Relaxed surfaces of AlO2Cu2 (P-3m1)

Miller indices refer to the conventional cell with roughly a = 2.8 Å, c = 7.7 Å. A slab's termination, or an adsorbate's site, needn't be the most stable one. Unless it was free, the lattice is the bulk crystal's, which may come from another functional.

A (01-11) slab (4 Al, 8 Cu and 8 O atoms), relaxed in RPBE:
20
Lattice="2.8522 0 0 -1.4261 8.2418 0 0 0 22.1865" pbc="T T F"
O 0 7.092 6.991
Al 1.426 8.097 7.578
Cu 0 5.319 7.818
O 1.426 1.183 7.885
Cu 1.426 3.169 7.93
O 1.426 7.831 9.426
Al 1.426 0.773 9.894
Cu 0 3.888 9.944
Cu 1.426 5.933 10.037
O 0 1.934 10.397
O 1.426 0.287 11.789
Cu 1.426 4.53 12.149
Cu 0 6.575 12.243
Al 0 1.448 12.293
O 1.426 2.632 12.76
O 0 1.038 14.302
Cu 1.426 7.294 14.256
Cu 0 5.144 14.369
Al 1.426 2.365 14.609
O 0 3.371 15.195

A (01-11) slab with H added as an adsorbate (12 Al, 24 Cu, 1 H and 24 O atoms), relaxed in RPBE with the first 30 atoms held:
61
Lattice="8.5566 0 0 -4.2783 8.2418 0 0 0 22.1865" pbc="T T F"
O -2.852 7.092 5.741
O 0 7.092 5.741
O 2.852 7.092 5.741
Al -1.426 8.097 6.328
Al 1.426 8.097 6.328
Al 4.278 8.097 6.328
O 1.426 1.183 6.635
O 4.278 1.183 6.635
O 7.13 1.183 6.635
Cu 0 5.319 6.568
Cu 2.852 5.319 6.568
Cu 5.704 5.319 6.568
Cu -1.426 3.169 6.68
Cu 1.426 3.169 6.68
Cu 4.278 3.169 6.68
O -1.426 7.831 8.176
O 1.426 7.831 8.176
O 4.278 7.831 8.176
Al 1.426 0.773 8.644
Al 4.278 0.773 8.644
Al 7.13 0.773 8.644
Cu 0 3.888 8.694
Cu 2.852 3.888 8.694
Cu 5.704 3.888 8.694
Cu -1.426 5.933 8.787
Cu 1.426 5.933 8.787
Cu 4.278 5.933 8.787
O 0 1.934 9.147
O 2.852 1.934 9.147
O 5.704 1.934 9.147
O 4.278 0.282 10.531
O 1.42 0.287 10.55
O 7.136 0.287 10.55
Cu -1.436 4.513 10.876
Cu 1.436 4.513 10.876
Cu 4.278 4.498 10.884
Cu 0 6.565 10.914
Al 2.857 1.428 11.033
Al 5.7 1.428 11.033
Al 0 1.451 11.01
Cu -2.88 6.539 10.968
Cu 2.88 6.539 10.968
O 1.407 2.604 11.576
O 4.278 2.603 11.551
O 7.15 2.604 11.576
O 2.87 0.96 13.049
O 5.687 0.96 13.049
Cu 0 5.198 12.958
Cu -1.485 7.215 12.97
Cu 1.485 7.215 12.97
Cu 4.278 7.22 13.012
Cu 2.835 5.065 13.112
Cu 5.722 5.065 13.112
O 0 1.027 13.186
Al 1.491 2.206 13.374
Al 7.066 2.206 13.374
Al 4.278 2.301 13.389
O 2.83 3.267 14.021
O 5.727 3.267 14.021
O 0 3.322 14.086
H 0 3.621 15.008

A (01-11) slab with Cl added as an adsorbate (12 Al, 1 Cl, 24 Cu and 24 O atoms), relaxed in RPBE with the first 30 atoms held:
61
Lattice="8.5566 0 0 -4.2783 8.2418 0 0 0 22.1865" pbc="T T F"
O -2.852 7.092 5.741
O 0 7.092 5.741
O 2.852 7.092 5.741
Al -1.426 8.097 6.328
Al 1.426 8.097 6.328
Al 4.278 8.097 6.328
O 1.426 1.183 6.635
O 4.278 1.183 6.635
O 7.13 1.183 6.635
Cu 0 5.319 6.568
Cu 2.852 5.319 6.568
Cu 5.704 5.319 6.568
Cu -1.426 3.169 6.68
Cu 1.426 3.169 6.68
Cu 4.278 3.169 6.68
O -1.426 7.831 8.176
O 1.426 7.831 8.176
O 4.278 7.831 8.176
Al 1.426 0.773 8.644
Al 4.278 0.773 8.644
Al 7.13 0.773 8.644
Cu 0 3.888 8.694
Cu 2.852 3.888 8.694
Cu 5.704 3.888 8.694
Cu -1.426 5.933 8.787
Cu 1.426 5.933 8.787
Cu 4.278 5.933 8.787
O 0 1.934 9.147
O 2.852 1.934 9.147
O 5.704 1.934 9.147
O 1.426 0.285 10.53
O 4.284 0.293 10.537
O 7.125 0.293 10.538
Cu 1.426 4.542 10.916
Al 0 1.452 11.036
Al 2.852 1.451 11.036
Al 5.705 1.466 11.026
Cu -1.342 4.569 10.953
Cu 4.194 4.569 10.953
Cu -2.852 6.562 10.991
Cu 0.035 6.62 11.055
Cu 2.818 6.62 11.054
O 1.426 2.64 11.495
O 4.275 2.651 11.482
O 7.134 2.651 11.482
O -0.003 1.041 13.023
O 2.855 1.041 13.023
O 5.704 1.081 12.979
Cu -1.499 7.316 13.007
Cu 4.351 7.316 13.007
Cu 5.704 5.146 13.127
Cu -0.093 5.204 13.231
Cu 2.946 5.204 13.232
Al 1.426 2.377 13.344
Al 4.272 2.388 13.328
Al 7.137 2.388 13.328
Cu 1.427 7.486 13.456
O -0.005 3.356 13.923
O 2.858 3.356 13.923
O 5.705 3.368 13.935
Cl 1.426 6.064 15.076

A (01-11) slab with Cl added as an adsorbate (12 Al, 1 Cl, 24 Cu and 24 O atoms), relaxed in RPBE with the first 30 atoms held:
61
Lattice="8.5566 0 0 -4.2783 8.2418 0 0 0 22.1865" pbc="T T F"
O -2.852 7.092 5.741
O 0 7.092 5.741
O 2.852 7.092 5.741
Al -1.426 8.097 6.328
Al 1.426 8.097 6.328
Al 4.278 8.097 6.328
O 1.426 1.183 6.635
O 4.278 1.183 6.635
O 7.13 1.183 6.635
Cu 0 5.319 6.568
Cu 2.852 5.319 6.568
Cu 5.704 5.319 6.568
Cu -1.426 3.169 6.68
Cu 1.426 3.169 6.68
Cu 4.278 3.169 6.68
O -1.426 7.831 8.176
O 1.426 7.831 8.176
O 4.278 7.831 8.176
Al 1.426 0.773 8.644
Al 4.278 0.773 8.644
Al 7.13 0.773 8.644
Cu 0 3.888 8.694
Cu 2.852 3.888 8.694
Cu 5.704 3.888 8.694
Cu -1.426 5.933 8.787
Cu 1.426 5.933 8.787
Cu 4.278 5.933 8.787
O 0 1.934 9.147
O 2.852 1.934 9.147
O 5.704 1.934 9.147
O 1.425 0.288 10.527
O 4.278 0.286 10.544
O 7.132 0.288 10.527
Cu -1.409 4.53 10.916
Cu 1.409 4.53 10.916
Cu 4.278 4.558 10.902
Cu 0 6.586 10.946
Al 0 1.442 11.037
Al 2.849 1.445 11.045
Al 5.707 1.445 11.045
Cu -2.791 6.591 11.027
Cu 2.791 6.591 11.027
O 1.411 2.642 11.511
O 4.278 2.645 11.498
O 7.145 2.642 11.511
O 0 0.999 13.009
O 2.845 1.024 12.993
O 5.711 1.024 12.993
Cu 4.278 7.26 12.998
Cu 2.915 5.093 13.127
Cu 5.642 5.093 13.127
Cu -1.476 7.228 13.145
Cu 1.476 7.228 13.145
Al 1.437 2.308 13.345
Al 4.278 2.331 13.343
Al 7.12 2.308 13.345
O 0 3.24 14.015
O 2.847 3.329 13.953
O 5.71 3.329 13.953
Cu 0 5.096 14.126
Cl 0 7.031 15.104

A (01-11) slab (12 Al, 24 Cu and 24 O atoms), relaxed in RPBE with the first 30 atoms held:
60
Lattice="8.5566 0 0 -4.2783 8.2418 0 0 0 22.1865" pbc="T T F"
O -2.852 7.092 5.741
O 0 7.092 5.741
O 2.852 7.092 5.741
Al -1.426 8.097 6.328
Al 1.426 8.097 6.328
Al 4.278 8.097 6.328
O 1.426 1.183 6.635
O 4.278 1.183 6.635
O 7.13 1.183 6.635
Cu 0 5.319 6.568
Cu 2.852 5.319 6.568
Cu 5.704 5.319 6.568
Cu -1.426 3.169 6.68
Cu 1.426 3.169 6.68
Cu 4.278 3.169 6.68
O -1.426 7.831 8.176
O 1.426 7.831 8.176
O 4.278 7.831 8.176
Al 1.426 0.773 8.644
Al 4.278 0.773 8.644
Al 7.13 0.773 8.644
Cu 0 3.888 8.694
Cu 2.852 3.888 8.694
Cu 5.704 3.888 8.694
Cu -1.426 5.933 8.787
Cu 1.426 5.933 8.787
Cu 4.278 5.933 8.787
O 0 1.934 9.147
O 2.852 1.934 9.147
O 5.704 1.934 9.147
O 1.426 0.286 10.54
O 4.278 0.286 10.54
O 7.131 0.286 10.54
Cu -1.425 4.527 10.893
Cu 1.425 4.527 10.893
Cu 4.278 4.527 10.893
Al 0 1.448 11.044
Al 2.852 1.448 11.043
Al 5.704 1.448 11.043
Cu -2.852 6.571 10.986
Cu 0 6.572 10.987
Cu 2.852 6.571 10.986
O 1.426 2.63 11.512
O 4.278 2.631 11.512
O 7.13 2.63 11.512
Cu -1.427 7.293 13.003
Cu 1.427 7.293 13.003
Cu 4.278 7.293 13.003
O 0 1.037 13.053
O 2.852 1.037 13.055
O 5.704 1.037 13.055
Cu 0 5.14 13.118
Cu 2.853 5.139 13.117
Cu 5.704 5.139 13.117
Al 1.426 2.362 13.361
Al 4.278 2.362 13.361
Al 7.131 2.362 13.361
O 0 3.369 13.948
O 2.852 3.369 13.947
O 5.705 3.369 13.947
